Relaxed structures: P41212 MgAs4(100) on I-42d CuGaSe2(110)

2 cells of MgAs4(100) on 4 of CuGaSe2(110), with [010] along [001]; the film is strained by +2.2% and −0.1% in the plane and −0.9% along its normal. The learned potential PET-MAD placed the film on the substrate, for up to three pairs of terminations. DFT then relaxed up to 6 Å on each side of the interface, with the rest of the substrate held and the rest of the film rigid, and the same atoms of each slab alone.

The strained slab of P41212 MgAs4(100) alone (144 As and 36 Mg atoms), relaxed in r2SCAN+rVV10:
180
Lattice="-8.9742 6.4309 0 -9.2166 -12.8617 0 0 0 38.4" pbc="T T F"
As -4.056 2.356 6.479
As -8.543 5.572 6.479
Mg -10.808 -9.735 6.614
Mg -15.295 -6.52 6.615
As -10.241 -7.193 7.056
As -14.726 -3.978 7.058
As -9.18 -11.612 7.531
As -13.666 -8.396 7.531
As -8.002 -7.305 8.078
As -12.487 -4.089 8.077
Mg -4.021 0.689 8.552
Mg -8.508 3.904 8.552
As -11.693 -7.727 8.907
As -16.181 -4.511 8.907
As -10.771 -11.686 9.376
As -15.258 -8.471 9.376
As -4.313 -1.813 9.632
As -8.798 1.402 9.63
As -8.283 -5.519 9.737
As -12.77 -2.304 9.737
As -7.965 -8.866 9.958
As -12.451 -5.65 9.957
As -6.066 -5.241 10.249
As -10.552 -2.026 10.249
As -0.851 -0.904 10.315
As -5.339 2.311 10.314
As -6.525 -1.675 10.684
As -11.009 1.541 10.685
Mg -10.46 -9.471 10.878
Mg -14.947 -6.256 10.878
Mg -5.958 -7.907 11.478
Mg -10.445 -4.692 11.478
As -2.916 -1.308 11.569
As -7.404 1.907 11.569
As -12.894 -10.154 12.018
As -17.381 -6.938 12.018
As -6.237 -3.655 12.132
As -10.725 -0.44 12.131
As -10.237 -7.232 12.382
As -14.725 -4.017 12.382
As -6.562 -0.146 12.599
As -11.05 3.07 12.599
As -9.249 -11.268 12.849
As -13.737 -8.053 12.849
As -8.486 -3.613 13.051
As -12.973 -0.397 13.051
As -8.06 -7.27 13.443
As -12.547 -4.054 13.443
Mg -4.066 0.538 13.555
Mg -8.553 3.753 13.555
Mg -4.135 -4.3 14.123
Mg -8.622 -1.085 14.123
As -11.736 -7.656 14.249
As -16.223 -4.44 14.249
As -10.855 -11.656 14.632
As -15.342 -8.44 14.632
As -8.33 -5.249 14.841
As -12.817 -2.033 14.841
As -4.32 -1.727 15.052
As -8.807 1.489 15.052
As -8.011 -8.82 15.314
As -12.498 -5.605 15.314
As -0.838 -0.886 15.523
As -5.325 2.33 15.523
As -6.084 -5.326 15.728
As -10.571 -2.11 15.728
As -6.509 -1.669 16.111
As -10.996 1.547 16.111
Mg -10.507 -9.474 16.228
Mg -14.994 -6.258 16.228
Mg -5.947 -7.854 16.804
Mg -10.434 -4.638 16.804
As -2.838 -1.284 16.927
As -7.325 1.931 16.927
As -12.935 -10.142 17.305
As -17.423 -6.927 17.305
As -6.239 -3.687 17.516
As -10.726 -0.471 17.516
As -10.249 -7.214 17.732
As -14.736 -3.998 17.732
As -6.557 -0.119 17.985
As -11.044 3.096 17.985
As -9.249 -11.268 18.202
As -13.737 -8.053 18.202
As -8.486 -3.613 18.405
As -12.973 -0.397 18.405
As -8.06 -7.27 18.796
As -12.547 -4.054 18.796
Mg -4.066 0.538 18.908
Mg -8.553 3.753 18.908
Mg -4.135 -4.3 19.477
Mg -8.622 -1.085 19.477
As -11.736 -7.656 19.602
As -16.223 -4.44 19.602
As -10.855 -11.656 19.986
As -15.342 -8.44 19.986
As -8.33 -5.249 20.195
As -12.817 -2.033 20.195
As -4.32 -1.727 20.406
As -8.807 1.489 20.406
As -8.011 -8.82 20.668
As -12.498 -5.605 20.668
As -0.838 -0.886 20.877
As -5.325 2.33 20.877
As -6.084 -5.326 21.081
As -10.571 -2.11 21.081
As -6.509 -1.669 21.465
As -10.996 1.547 21.465
Mg -10.507 -9.474 21.582
Mg -14.994 -6.258 21.582
Mg -5.947 -7.854 22.158
Mg -10.434 -4.638 22.158
As -2.838 -1.284 22.281
As -7.325 1.931 22.281
As -12.935 -10.142 22.659
As -17.423 -6.927 22.659
As -6.239 -3.687 22.869
As -10.726 -0.471 22.869
As -10.249 -7.214 23.085
As -14.736 -3.998 23.085
As -6.557 -0.119 23.339
As -11.044 3.096 23.339
As -9.249 -11.268 23.556
As -13.737 -8.053 23.556
As -8.486 -3.613 23.759
As -12.973 -0.397 23.759
As -8.06 -7.27 24.15
As -12.547 -4.054 24.15
Mg -4.066 0.538 24.262
Mg -8.553 3.753 24.262
Mg -4.135 -4.3 24.831
Mg -8.622 -1.085 24.831
As -11.736 -7.656 24.956
As -16.223 -4.44 24.956
As -10.855 -11.656 25.34
As -15.342 -8.44 25.34
As -8.33 -5.249 25.548
As -12.817 -2.033 25.548
As -4.32 -1.727 25.759
As -8.807 1.489 25.759
As -8.002 -8.828 26.007
As -12.489 -5.612 26.007
As -0.824 -0.885 26.246
As -5.311 2.331 26.246
As -6.076 -5.373 26.368
As -10.563 -2.157 26.368
As -6.535 -1.583 26.773
As -11.022 1.633 26.773
Mg -10.445 -9.483 26.962
Mg -14.932 -6.267 26.962
Mg -5.965 -7.91 27.523
Mg -10.452 -4.694 27.523
As -2.847 -1.249 27.664
As -7.334 1.967 27.664
As -12.949 -10.027 28.002
As -17.437 -6.812 28.002
As -6.277 -3.649 28.048
As -10.764 -0.434 28.048
As -10.212 -7.228 28.46
As -14.7 -4.012 28.46
As -6.544 -0.095 28.699
As -11.032 3.121 28.699
As -9.206 -11.196 28.793
As -13.694 -7.98 28.793
As -8.455 -3.657 29.011
As -12.942 -0.441 29.011
As -8.004 -7.274 29.456
As -12.492 -4.059 29.456
Mg -4.311 -4.374 29.739
Mg -8.798 -1.159 29.739
As -11.8 -7.654 30.278
As -16.287 -4.438 30.278
As -7.978 -5.194 30.836
As -12.465 -1.978 30.836
As -8.029 -8.798 31.349
As -12.516 -5.582 31.349
Mg -5.8 -7.455 31.728
Mg -10.287 -4.24 31.728
As -5.837 -4.876 31.838
As -10.324 -1.661 31.838
